Relaxed structures: GaAs0.75Sb0.25/In0.75Ga0.25As on In0.375Al0.625As(001)

Each layer is strained to the substrate's lattice, and an alloy is one quasirandom cell.

Bulk In0.75Ga0.25As, strained in its (001) plane (16 As, 4 Ga and 12 In atoms), relaxed in r2SCAN+rVV10:
32
Lattice="8.235 0 0 0 8.235 0 0 0 12.2813" pbc="T T T"
In 4.134 0.022 0.744
In 8.218 0.026 0.732
Ga 4.138 4.096 0.742
In 8.221 4.095 0.731
As 2.169 4.102 2.208
As 6.072 4.116 2.234
As 2.067 0.007 2.305
As 6.169 0 2.331
In 2.124 2.08 3.861
In 6.114 2.083 3.866
In 2.128 6.15 3.865
In 6.12 6.151 3.869
As 0.001 2.07 5.343
As 8.231 6.166 5.369
As 4.12 2.06 5.554
As 4.137 6.174 5.579
In 8.21 0.017 6.935
Ga 4.136 4.1 6.947
In 8.211 4.102 6.934
Ga 4.133 0.017 6.951
As 2.158 0 8.381
As 6.08 4.026 8.448
As 2.151 4.118 8.355
As 6.067 0.094 8.472
Ga 6.114 2.077 9.95
In 2.105 2.075 9.952
In 2.118 6.16 9.953
In 6.123 6.162 9.954
As 8.132 2.06 11.363
As 4.207 2.153 11.51
As 0.005 6.18 11.459
As 4.12 6.08 11.605

A superlattice of the two layers (42 As, 29 Ga, 19 In and 6 Sb atoms), relaxed in r2SCAN:
96
Lattice="8.235 0 0 0 8.235 0 0 0 35.5599" pbc="T T T"
Ga 0.003 0.02 0.733
Ga 0.083 4.093 0.689
Ga 4.033 4.123 0.743
Ga 4.119 8.231 0.808
As 2.033 0.015 2.139
As 6.207 0.019 2.182
As 2.035 4.099 2.151
Sb 6.199 4.112 2.196
Ga 1.979 6.181 3.475
Ga 2.049 2.05 3.556
Ga 6.29 6.279 3.631
Ga 6.186 1.972 3.694
As 0.053 2.041 5.016
As 4.066 2.037 5.006
As 0.073 6.194 5.016
Sb 4.079 6.191 5.008
Ga 0.113 0.004 6.411
Ga 0.097 4.113 6.392
Ga 4.002 0.091 6.481
Ga 4.02 4.02 6.459
As 2.042 0.017 7.91
Sb 6.189 0.017 7.904
As 2.043 4.102 7.907
Sb 6.191 4.1 7.909
Ga 2.045 2.043 9.303
Ga 2.059 6.193 9.285
Ga 6.192 2.056 9.492
Ga 6.175 6.179 9.462
As 0.057 2.039 10.76
As 4.066 2.048 10.755
As 0.052 6.202 10.757
As 4.066 6.193 10.753
Ga 0.115 4.108 12.07
Ga 4.004 4.121 12.1
Ga 0.035 0.019 12.181
Ga 4.091 0.003 12.17
As 6.178 0.029 13.545
Sb 6.193 4.115 13.516
As 2.066 0.017 13.589
As 2.042 4.106 13.558
Ga 1.998 6.17 14.913
Ga 6.164 1.997 15.041
Ga 2.067 2.071 14.989
Ga 6.262 6.27 14.965
As 0.013 2.039 16.359
As 4.102 2.13 16.424
Sb 4.114 6.122 16.428
As 0.025 6.199 16.354
In 8.234 4.116 17.942
In 0.033 0.002 17.984
In 4.089 0.093 18.037
Ga 4.118 4.036 17.976
As 6.076 4.092 19.438
As 6.182 0.009 19.544
As 2.159 4.104 19.45
As 2.056 8.234 19.613
In 2.104 2.096 21.119
In 6.133 2.078 21.098
In 2.131 6.128 21.13
In 6.109 6.144 21.067
As 8.228 2.075 22.603
As 8.211 6.157 22.593
As 4.126 2.06 22.775
As 4.152 6.167 22.81
Ga 4.132 0.015 24.171
In 8.203 0.005 24.164
Ga 4.137 4.095 24.171
In 8.201 4.111 24.177
As 2.154 4.118 25.579
As 2.158 8.229 25.601
As 6.059 0.091 25.695
As 6.068 4.026 25.675
In 2.11 2.071 27.171
Ga 6.106 2.077 27.163
In 2.127 6.159 27.176
In 6.113 6.16 27.172
As 8.125 2.063 28.556
As 4.211 2.15 28.735
As 0 6.174 28.658
As 4.123 6.076 28.836
In 4.151 0.02 30.25
In 8.195 0.029 30.192
In 8.217 4.09 30.207
Ga 4.139 4.092 30.254
As 2.041 0.015 31.744
As 2.148 4.09 31.693
As 6.09 4.114 31.734
As 6.19 8.232 31.84
In 2.091 2.053 33.328
In 2.073 6.172 33.296
In 6.151 2.086 33.37
In 6.164 6.143 33.378
As 0.02 2.058 34.897
As 0.028 6.171 34.928
As 4.104 2.045 34.981
As 4.091 6.19 34.961
